Relaxed crystal structures

Cs2NaMnF6 (C2/m), relaxed in r2SCAN+U:
{"group": "C2/m", "cell": {"a": 11.012, "b": 6.161, "c": 10.757, "beta": 109.4}, "sites": [["Cs", "4i", 0.1358, 0, 0.383], ["Cs", "4i", 0.2778, 0, 0.8484], ["Na", "4i", 0.4114, 0, 0.2107], ["Mn", "2a", 0, 0, 0], ["Mn", "2d", 0, 0.5, 0.5], ["F", "4i", 0.1986, 0, 0.1119], ["F", "4i", 0.3894, 0, 0.6253], ["F", "8j", 0.032, 0.2167, 0.892], ["F", "8j", 0.1021, 0.2878, 0.6116]]}

Cs4Mn3F12 (P2/m), relaxed in r2SCAN+U:
{"group": "P2/m", "cell": {"a": 10.709, "b": 6.198, "c": 5.528, "beta": 88.9}, "sites": [["Cs", "2m", 0.3264, 0, 0.2647], ["Cs", "2n", 0.8399, 0.5, 0.2741], ["Mn", "1a", 0, 0, 0], ["Mn", "1e", 0.5, 0.5, 0], ["Mn", "1h", 0.5, 0.5, 0.5], ["F", "2m", 0.8605, 0, 0.1924], ["F", "4o", 0.0699, 0.2098, 0.1842], ["F", "2n", 0.3495, 0.5, 0.2569], ["F", "4o", 0.5753, 0.2772, 0.2476]]}

Cs4Mn3F12 (Cmmm), relaxed in r2SCAN+U:
{"group": "Cmmm", "cell": {"a": 8.6, "b": 8.736, "c": 8.903}, "sites": [["Cs", "8m", 0.25, 0.25, 0.2613], ["Mn", "2a", 0, 0, 0], ["Mn", "2b", 0.5, 0, 0], ["Mn", "2c", 0.5, 0, 0.5], ["F", "4g", 0.2259, 0, 0], ["F", "4h", 0.2869, 0, 0.5], ["F", "4i", 0, 0.2559, 0], ["F", "4j", 0, 0.29, 0.5], ["F", "4k", 0, 0, 0.2037], ["F", "4l", 0, 0.5, 0.2345]]}

Cs4Mn3F12 (I4/mmm), relaxed in r2SCAN+U:
{"group": "I4/mmm", "cell": {"a": 6.034, "c": 18.911}, "sites": [["Cs", "8g", 0, 0.5, 0.1202], ["Mn", "2a", 0, 0, 0], ["Mn", "4e", 0, 0, 0.2592], ["F", "8h", 0.2112, 0.2112, 0], ["F", "4e", 0, 0, 0.0977], ["F", "4e", 0, 0, 0.3633], ["F", "8f", 0.25, 0.25, 0.25]]}

Na2Mn3F12 (P2), relaxed in r2SCAN+U:
{"group": "P2", "cell": {"a": 4.817, "b": 9.403, "c": 4.875, "beta": 89.8}, "sites": [["Na", "1a", 0, 0.66, 0], ["Na", "1d", 0.5, 0.8505, 0.5], ["Mn", "1a", 0, -0.0039, 0], ["Mn", "1a", 0, 0.3175, 0], ["Mn", "1d", 0.5, 0.4786, 0.5], ["F", "2e", 0.2291, -0.0021, 0.2846], ["F", "2e", 0.8011, 0.1431, 0.1582], ["F", "2e", 0.796, 0.8556, 0.1578], ["F", "2e", 0.2332, 0.4705, 0.7813], ["F", "2e", 0.2964, 0.3464, 0.3112], ["F", "2e", 0.3133, 0.6196, 0.3284]]}

NaMnF4 (Cmm2), relaxed in r2SCAN+U:
{"group": "Cmm2", "cell": {"a": 6.907, "b": 7.031, "c": 9.646}, "sites": [["Na", "2a", 0, 0, 0], ["Na", "2a", 0, 0, 0.327], ["Na", "2b", 0, 0.5, 0.4865], ["Mn", "2a", 0, 0, 0.6688], ["Mn", "2b", 0, 0.5, 0.1586], ["Mn", "2b", 0, 0.5, 0.8247], ["F", "4d", 0.1818, 0, 0.5324], ["F", "4d", 0.1896, 0, 0.8093], ["F", "4d", 0.2376, 0, 0.1503], ["F", "4e", 0, 0.3078, 0.2989], ["F", "4e", 0, 0.3104, 0.6899], ["F", "4e", 0, 0.3265, 0.9729]]}

Na2Mn3F12 (R3), relaxed in r2SCAN+U:
{"group": "R3", "cell": {"a": 5.245, "c": 28.387}, "sites": [["Na", "3a", 0, 0, 0.254], ["Na", "3a", 0, 0, 0.5928], ["Mn", "3a", 0, 0, 0.002], ["Mn", "3a", 0, 0, 0.1006], ["Mn", "3a", 0, 0, 0.8418], ["F", "9b", 0.2796, -0.0097, 0.9658], ["F", "9b", 0.2719, 0.2659, 0.0425], ["F", "9b", 0.3663, 0.0668, 0.1374], ["F", "9b", 0.9609, 0.6095, 0.211]]}

Na2Mn3F12 (R-3), relaxed in r2SCAN+U:
{"group": "R-3", "cell": {"a": 5.209, "c": 27.128}, "sites": [["Na", "6c", 0, 0, 0.1579], ["Mn", "3a", 0, 0, 0], ["Mn", "6c", 0, 0, 0.4158], ["F", "18f", 0.2806, 0.3568, 0.0433], ["F", "18f", 0.5975, 0.6272, 0.1206]]}
